Relaxed structures: In0.125Al0.6875Ga0.1875N/Al0.8125Ga0.1875N on GaN(0001)

Each layer is strained to the substrate's lattice, and an alloy is one quasirandom cell.

A superlattice of the two layers (Al38Ga8In2N48), relaxed in r2SCAN:
96
Lattice="6.364 0 0 -3.182 5.5114 0 0 0 30.2195" pbc="T T T"
N -0.001 1.835 0.714
N 3.181 1.791 0.693
N -1.555 4.613 0.703
N 1.551 4.614 0.69
Al 1.588 0.92 1.289
Al 4.773 0.918 1.287
Al 0.001 3.67 1.286
Ga 3.178 3.671 1.281
N 4.772 0.917 3.198
N 1.589 0.957 3.198
N 0.033 3.651 3.193
N 3.146 3.652 3.236
Al -0.007 1.834 3.788
Al 3.186 1.832 3.785
Ga -1.591 4.59 3.804
Al 1.587 4.597 3.782
N -0.012 1.833 5.706
N 3.19 1.839 5.686
N 1.593 4.596 5.679
N -1.599 4.585 5.775
Al 1.602 0.932 6.256
Al 4.757 0.904 6.28
Al 0.021 3.678 6.272
Al 3.155 3.662 6.291
N 1.685 0.981 8.118
N 0.133 3.742 8.144
N 4.686 0.824 8.198
N 3.052 3.642 8.215
In -0.004 1.836 8.947
Ga 3.181 1.831 8.887
In -1.587 4.593 8.929
Al 1.579 4.591 8.881
N 3.18 1.792 10.914
N 1.548 4.616 10.854
N 0 1.837 11.108
N -1.554 4.616 11.09
Ga 3.156 3.668 11.544
Al 1.604 0.931 11.6
Al 4.759 0.905 11.554
Al 0.021 3.684 11.59
N 4.763 0.91 13.481
N 1.604 0.968 13.496
N 0.052 3.664 13.489
N 3.138 3.653 13.518
Al 0 1.839 14.057
Al 3.188 1.834 14.088
Ga -1.585 4.596 14.074
Al 1.59 4.6 14.096
N -0.002 1.838 15.975
N 3.187 1.838 15.99
N -1.589 4.594 16.041
N 1.593 4.597 15.998
Al 1.592 0.927 16.563
Al 4.775 0.922 16.565
Al 0.006 3.671 16.569
Al 3.18 3.672 16.57
N 1.593 0.925 18.464
N 4.773 0.922 18.468
N 0.004 3.672 18.473
N 3.18 3.671 18.471
Al 0.002 1.835 19.037
Al 3.182 1.837 19.044
Al -1.592 4.597 19.027
Al 1.594 4.595 19.037
N 0.002 1.798 20.933
N -1.624 4.616 20.927
N 1.624 4.613 20.938
N 3.181 1.836 20.955
Al 1.589 0.917 21.526
Al 4.775 0.921 21.518
Ga -0.003 3.674 21.533
Al 3.186 3.676 21.516
N 1.557 0.898 23.439
N 4.809 0.94 23.421
N 3.219 3.695 23.419
N -0.034 3.655 23.499
Al 0.002 1.831 24.046
Ga 3.183 1.838 24.042
Al -1.595 4.598 24.048
Ga 1.599 4.597 24.052
N 0 1.833 25.956
N 3.182 1.837 26.013
N -1.595 4.594 25.96
N 1.594 4.594 26.019
Al 1.585 0.916 26.545
Al -0.006 3.669 26.539
Al 4.78 0.922 26.554
Al 3.188 3.677 26.56
N 1.585 0.917 28.447
N -0.005 3.669 28.444
N 4.777 0.922 28.451
N 3.185 3.675 28.461
Al -0.001 1.836 29.025
Al 3.182 1.832 29.014
Al -1.588 4.594 29.021
Al 1.586 4.594 29.012
